Relaxed point defects in CuAsSe (Pbcn)

Each is one defect in a periodic cell, named by the atoms that it adds and removes. Nearby atoms may have rearranged, and its site needn't be the most stable one. Unless it was free, the lattice is the bulk crystal's, which may come from another functional.

Ge in place of one As atom (As47Cu48GeSe48, charge -1), relaxed in r2SCAN:
144
Lattice="0 -13.5713 0 11.7849 -6.7857 0 0 0 19.2654" pbc="T T T"
Se 3.918 -15.693 0.29
As 5.692 -12.367 0.307
Se 1.954 -12.295 0.293
As 0.194 -8.993 0.319
Se 3.913 -8.913 0.289
As 5.698 -5.581 0.313
Se 1.957 -5.519 0.285
As 0.2 -2.178 0.311
Cu 7.893 -16 0.539
Cu 7.891 -9.203 0.544
Cu 9.791 -12.599 0.571
Cu 9.811 -5.793 0.575
Cu 3.917 -15.703 2.685
Cu 1.954 -12.32 2.679
Cu 3.913 -8.918 2.685
Cu 1.95 -5.527 2.678
As 11.59 -15.952 2.809
As 6.074 -12.552 2.806
As 11.592 -9.158 2.81
As 6.074 -5.768 2.809
Se 7.857 -15.987 2.937
Se 7.856 -9.203 2.94
Se 9.828 -12.596 2.958
Se 9.82 -5.819 2.966
As 0.166 -13.576 3.548
Se 3.918 -13.439 3.486
As 5.714 -10.191 3.526
Se 1.948 -10.053 3.489
As 0.168 -6.801 3.545
Se 3.914 -6.652 3.484
As 5.716 -3.405 3.527
Se 1.947 -3.262 3.487
Cu 7.862 -13.735 3.747
Cu 9.804 -17.123 3.761
Cu 9.807 -10.333 3.764
Cu 7.859 -6.955 3.753
Cu 3.911 -13.726 5.87
Cu 1.971 -10.343 5.878
Cu 3.909 -6.942 5.868
Cu 1.971 -3.553 5.876
As 6.059 -16.974 6.08
As 11.605 -13.586 6.097
Se 7.845 -13.442 6.138
As 6.061 -10.189 6.079
Se 9.812 -10.04 6.15
As 11.608 -6.798 6.102
Se 7.839 -6.655 6.143
Se 9.809 -16.829 6.15
Se 1.963 -12.595 6.697
Se 3.935 -9.204 6.674
Se 1.96 -5.806 6.683
Se 3.934 -2.417 6.675
As 5.703 -12.556 6.812
As 0.186 -9.161 6.82
As 5.698 -5.769 6.815
As 0.188 -2.37 6.82
Cu 9.811 -19.096 6.947
Cu 9.811 -12.308 6.944
Cu 7.844 -15.707 6.951
Cu 7.844 -8.921 6.952
Cu 1.999 -12.602 9.092
Cu 3.895 -9.207 9.06
Cu 1.997 -5.812 9.074
Cu 3.896 -2.419 9.059
Se 9.813 -19.08 9.342
As 11.591 -15.766 9.317
Se 7.852 -15.696 9.343
As 6.093 -12.368 9.307
Se 9.812 -12.294 9.338
As 11.587 -8.975 9.316
Se 7.853 -8.909 9.345
As 6.088 -5.58 9.31
Se 3.941 -11.449 9.92
Se 1.975 -8.052 9.918
Se 3.934 -4.661 9.919
Se 1.974 -1.276 9.926
As 5.7 -14.779 9.96
As 0.195 -11.381 9.976
As 5.699 -7.995 9.96
As 0.195 -4.592 9.959
Cu 7.889 -17.937 10.206
Cu 9.786 -14.534 10.181
Cu 7.891 -11.15 10.207
Cu 9.785 -7.747 10.192
Cu 3.948 -11.443 12.313
Cu 1.974 -8.043 12.319
Cu 3.94 -4.651 12.313
Cu 1.962 -1.255 12.327
As 11.6 -17.986 12.475
As 6.082 -14.594 12.46
As 11.597 -11.203 12.455
As 6.087 -7.807 12.458
Se 7.846 -17.949 12.584
Se 9.822 -14.554 12.569
Se 7.855 -11.163 12.587
Se 9.825 -7.764 12.576
Se 3.939 -13.705 13.124
Se 1.989 -10.307 13.101
Se 3.944 -6.915 13.12
Se 1.974 -3.529 13.111
As 0.174 -13.563 13.211
As 5.733 -10.178 13.189
As 0.175 -6.779 13.172
As 5.727 -3.391 13.19
Cu 9.801 -16.803 13.397
Cu 7.876 -13.426 13.4
Cu 9.81 -10.013 13.391
Cu 7.877 -6.637 13.403
Cu 3.909 -13.406 15.52
Cu 2.005 -9.999 15.488
Cu 3.932 -6.621 15.51
Cu 1.978 -3.243 15.497
As 6.069 -16.964 15.744
As 11.612 -13.578 15.725
As 6.085 -10.171 15.737
As 11.624 -6.746 15.731
Se 9.825 -17.094 15.775
Se 7.867 -13.696 15.786
Se 9.831 -10.31 15.779
Se 7.885 -6.918 15.788
Se 1.956 -14.565 16.303
Se 3.925 -11.146 16.298
Se 1.969 -7.745 16.303
Se 3.922 -4.377 16.314
As 5.704 -14.593 16.44
Ge 0.232 -11.143 16.421
As 5.72 -7.81 16.439
As 0.191 -4.416 16.434
Cu 9.823 -14.842 16.584
Cu 7.874 -11.443 16.579
Cu 9.854 -8.04 16.577
Cu 7.874 -4.655 16.577
Cu 2.004 -14.528 18.687
Cu 3.883 -11.149 18.688
Cu 1.989 -7.765 18.688
Cu 3.889 -4.358 18.704
As 11.59 -18.161 18.898
As 6.086 -14.774 18.934
As 11.59 -11.384 18.933
As 6.08 -7.986 18.937
Se 9.831 -14.839 18.982
Se 7.869 -11.448 18.974
Se 9.829 -8.045 18.981
Se 7.875 -4.672 18.972

Ge in place of one As atom (As47Cu48GeSe48, charge +1), relaxed in r2SCAN:
144
Lattice="0 -13.5713 0 11.7849 -6.7857 0 0 0 19.2654" pbc="T T T"
Se 3.92 -15.689 0.285
As 5.695 -12.367 0.312
Se 1.957 -12.295 0.28
As 0.197 -8.968 0.32
Se 3.917 -8.901 0.287
As 5.692 -5.581 0.313
Se 1.958 -5.509 0.28
As 0.196 -2.183 0.315
Cu 7.894 -16.001 0.547
Cu 7.893 -9.216 0.544
Cu 9.786 -12.599 0.572
Cu 9.783 -5.813 0.571
Cu 3.918 -15.699 2.681
Cu 1.955 -12.309 2.675
Cu 3.916 -8.912 2.682
Cu 1.956 -5.521 2.675
As 11.596 -15.952 2.817
As 6.076 -12.551 2.808
As 11.595 -9.164 2.813
As 6.071 -5.766 2.809
Se 7.859 -15.989 2.94
Se 7.859 -9.203 2.937
Se 9.823 -12.596 2.955
Se 9.818 -5.812 2.954
As 0.164 -13.575 3.537
Se 3.92 -13.437 3.483
As 5.717 -10.186 3.525
Se 1.955 -10.046 3.486
As 0.168 -6.79 3.54
Se 3.914 -6.65 3.483
As 5.717 -3.401 3.526
Se 1.954 -3.258 3.487
Cu 7.861 -13.739 3.749
Cu 7.854 -6.956 3.748
Cu 9.805 -17.125 3.761
Cu 9.804 -10.338 3.761
Cu 3.92 -13.725 5.864
Cu 1.961 -10.341 5.877
Cu 3.905 -6.945 5.865
Cu 1.97 -3.555 5.874
As 6.057 -16.967 6.075
Se 9.803 -16.834 6.142
As 11.603 -13.581 6.081
Se 7.852 -13.441 6.136
As 6.055 -10.178 6.074
Se 9.803 -10.041 6.145
As 11.609 -6.785 6.083
Se 7.838 -6.653 6.133
Se 1.964 -12.592 6.685
Se 3.923 -9.207 6.684
Se 1.953 -5.805 6.684
Se 3.927 -2.415 6.68
As 5.711 -12.553 6.812
As 0.169 -9.154 6.824
As 5.696 -5.769 6.811
As 0.176 -2.366 6.808
Cu 9.806 -19.097 6.943
Cu 7.849 -15.705 6.948
Cu 9.813 -12.301 6.943
Cu 7.844 -8.911 6.948
Cu 2.029 -12.626 9.058
Cu 3.88 -9.223 9.069
Cu 2 -5.819 9.063
Cu 3.894 -2.42 9.061
Se 9.805 -19.083 9.321
As 11.606 -15.791 9.294
Se 7.868 -15.687 9.337
As 6.1 -12.36 9.303
Se 9.812 -12.295 9.331
As 11.592 -8.965 9.3
Se 7.851 -8.907 9.336
As 6.084 -5.567 9.307
Se 3.932 -11.469 9.923
Ge 0.215 -11.433 9.93
Se 1.962 -8.044 9.925
Se 3.921 -4.664 9.919
Se 1.971 -1.272 9.933
As 5.707 -14.781 9.954
As 5.691 -7.998 9.955
As 0.189 -4.601 9.955
Cu 7.894 -17.926 10.204
Cu 9.809 -14.534 10.172
Cu 7.898 -11.14 10.202
Cu 9.779 -7.736 10.173
Cu 3.929 -11.437 12.314
Cu 1.975 -8.055 12.314
Cu 3.939 -4.654 12.311
Cu 1.959 -1.258 12.321
As 11.623 -17.99 12.408
As 6.083 -14.585 12.448
As 11.608 -11.195 12.448
As 6.086 -7.797 12.446
Se 7.873 -17.928 12.581
Se 9.83 -14.565 12.556
Se 7.863 -11.155 12.579
Se 9.824 -7.762 12.559
Se 3.934 -13.705 13.118
Se 1.98 -10.307 13.127
Se 3.939 -6.917 13.118
Se 1.982 -3.521 13.114
As 0.164 -13.542 13.178
As 5.727 -10.178 13.173
As 0.172 -6.782 13.167
As 5.733 -3.393 13.176
Cu 9.848 -16.815 13.39
Cu 7.884 -13.421 13.394
Cu 9.816 -10.005 13.384
Cu 7.878 -6.62 13.393
Cu 3.922 -13.401 15.507
Cu 1.977 -10.014 15.5
Cu 3.923 -6.618 15.507
Cu 1.977 -3.225 15.498
As 6.067 -16.957 15.723
As 11.615 -13.565 15.714
As 6.065 -10.173 15.722
As 11.611 -6.775 15.713
Se 9.819 -17.091 15.778
Se 7.869 -13.702 15.774
Se 9.827 -10.307 15.769
Se 7.868 -6.918 15.774
Se 1.958 -14.539 16.305
Se 3.924 -11.153 16.313
Se 1.96 -7.756 16.305
Se 3.924 -4.366 16.307
As 5.711 -14.59 16.44
As 0.182 -11.182 16.44
As 5.711 -7.807 16.44
As 0.185 -4.403 16.439
Cu 9.828 -14.829 16.584
Cu 7.866 -11.441 16.576
Cu 9.827 -8.045 16.584
Cu 7.863 -4.66 16.577
Cu 2 -14.537 18.688
Cu 3.89 -11.137 18.703
Cu 1.999 -7.75 18.688
Cu 3.889 -4.353 18.697
As 11.585 -18.168 18.937
As 6.089 -14.773 18.936
As 11.588 -11.384 18.937
As 6.085 -7.987 18.936
Se 9.828 -14.839 18.977
Se 7.866 -11.455 18.968
Se 9.825 -8.055 18.977
Se 7.862 -4.668 18.969

Ge in place of one As atom (As47Cu48GeSe48, atomic moments summing to 0.8 μB), relaxed in r2SCAN:
144
Lattice="0 -13.5713 0 11.7849 -6.7857 0 0 0 19.2654" pbc="T T T"
Se 3.916 -15.695 0.293
As 5.693 -12.372 0.316
Se 1.954 -12.297 0.282
As 0.198 -8.973 0.322
Se 3.915 -8.911 0.289
As 5.697 -5.586 0.314
Se 1.957 -5.514 0.282
As 0.193 -2.181 0.324
Cu 7.893 -16.001 0.546
Cu 9.786 -12.599 0.574
Cu 7.89 -9.22 0.562
Cu 9.787 -5.816 0.572
Cu 3.919 -15.701 2.686
Cu 1.952 -12.311 2.675
Cu 3.915 -8.916 2.685
Cu 1.955 -5.526 2.676
As 11.591 -15.947 2.82
As 6.074 -12.553 2.813
As 11.593 -9.163 2.821
As 6.078 -5.765 2.81
Se 7.858 -15.987 2.938
Se 9.826 -12.596 2.958
Se 7.851 -9.204 2.95
Se 9.826 -5.811 2.959
As 0.169 -13.578 3.547
Se 3.914 -13.436 3.481
As 5.71 -10.192 3.531
Se 1.948 -10.047 3.488
As 0.169 -6.791 3.547
Se 3.918 -6.651 3.481
As 5.717 -3.404 3.528
Se 1.952 -3.263 3.487
Cu 9.802 -17.121 3.765
Cu 7.863 -13.736 3.752
Cu 9.802 -10.334 3.767
Cu 7.864 -6.95 3.752
Cu 3.908 -13.724 5.867
Cu 1.973 -10.342 5.879
Cu 3.911 -6.939 5.867
Cu 1.975 -3.554 5.878
As 6.064 -16.97 6.078
Se 9.811 -16.827 6.149
As 11.607 -13.58 6.098
Se 7.843 -13.438 6.143
As 6.059 -10.185 6.081
As 11.61 -6.795 6.098
Se 7.846 -6.654 6.142
Se 9.807 -10.04 6.151
Se 1.963 -12.592 6.696
Se 3.933 -9.201 6.677
Se 1.962 -5.806 6.69
Se 3.939 -2.416 6.675
As 5.7 -12.553 6.812
As 0.186 -9.156 6.817
As 5.705 -5.768 6.809
As 0.185 -2.372 6.816
Cu 9.813 -19.093 6.945
Cu 9.811 -12.305 6.944
Cu 7.85 -15.703 6.951
Cu 7.843 -8.917 6.952
Cu 1.994 -12.601 9.092
Cu 3.892 -9.208 9.061
Cu 1.999 -5.817 9.081
Cu 3.907 -2.421 9.057
Se 9.812 -19.089 9.337
As 11.588 -15.76 9.307
Se 7.861 -15.694 9.342
As 6.092 -12.36 9.309
Se 9.809 -12.291 9.338
As 11.594 -8.966 9.311
Se 7.852 -8.901 9.34
As 6.091 -5.576 9.307
Se 3.934 -11.451 9.923
Se 1.971 -8.057 9.927
Se 3.934 -4.663 9.92
Se 1.985 -1.278 9.925
As 5.708 -14.778 9.961
As 0.185 -11.373 9.977
As 5.697 -7.992 9.96
As 0.19 -4.59 9.962
Cu 7.897 -17.935 10.207
Cu 9.788 -14.528 10.187
Cu 7.892 -11.136 10.207
Cu 9.787 -7.751 10.206
Cu 3.924 -11.451 12.318
Cu 1.973 -8.047 12.319
Cu 3.95 -4.655 12.312
Cu 2.004 -1.295 12.314
As 11.612 -18.013 12.445
As 6.101 -14.587 12.452
As 11.606 -11.189 12.458
As 6.083 -7.794 12.459
Se 7.874 -17.939 12.589
Se 9.824 -14.541 12.573
Se 7.85 -11.155 12.585
Se 9.825 -7.764 12.579
Se 3.941 -13.722 13.114
Ge 0.221 -13.601 13.138
Se 1.973 -10.301 13.113
Se 3.933 -6.916 13.121
Se 1.987 -3.543 13.126
As 5.718 -10.177 13.181
As 0.176 -6.777 13.169
As 5.74 -3.389 13.177
Cu 9.843 -16.795 13.372
Cu 7.885 -13.407 13.397
Cu 9.813 -10.006 13.389
Cu 7.883 -6.629 13.4
Cu 3.911 -13.42 15.503
Cu 1.974 -10.025 15.497
Cu 3.925 -6.622 15.51
Cu 1.984 -3.218 15.503
As 6.068 -16.96 15.726
As 11.615 -13.566 15.714
As 6.063 -10.171 15.728
As 11.617 -6.76 15.661
Se 9.832 -17.093 15.766
Se 7.872 -13.701 15.776
Se 9.83 -10.296 15.779
Se 7.883 -6.923 15.782
Se 1.951 -14.539 16.322
Se 3.924 -11.166 16.309
Se 1.96 -7.761 16.306
Se 3.926 -4.372 16.315
As 5.71 -14.592 16.441
As 0.188 -11.208 16.44
As 5.719 -7.804 16.444
As 0.189 -4.4 16.44
Cu 9.831 -14.835 16.585
Cu 7.869 -11.437 16.576
Cu 9.863 -8.02 16.587
Cu 7.872 -4.657 16.575
Cu 1.997 -14.543 18.694
Cu 3.889 -11.146 18.698
Cu 1.998 -7.755 18.688
Cu 3.893 -4.358 18.704
As 11.583 -18.168 18.933
As 6.081 -14.778 18.938
As 11.588 -11.383 18.937
As 6.085 -7.994 18.94
Se 9.829 -14.843 18.979
Se 7.864 -11.454 18.972
Se 9.818 -8.065 18.984
Se 7.867 -4.669 18.97
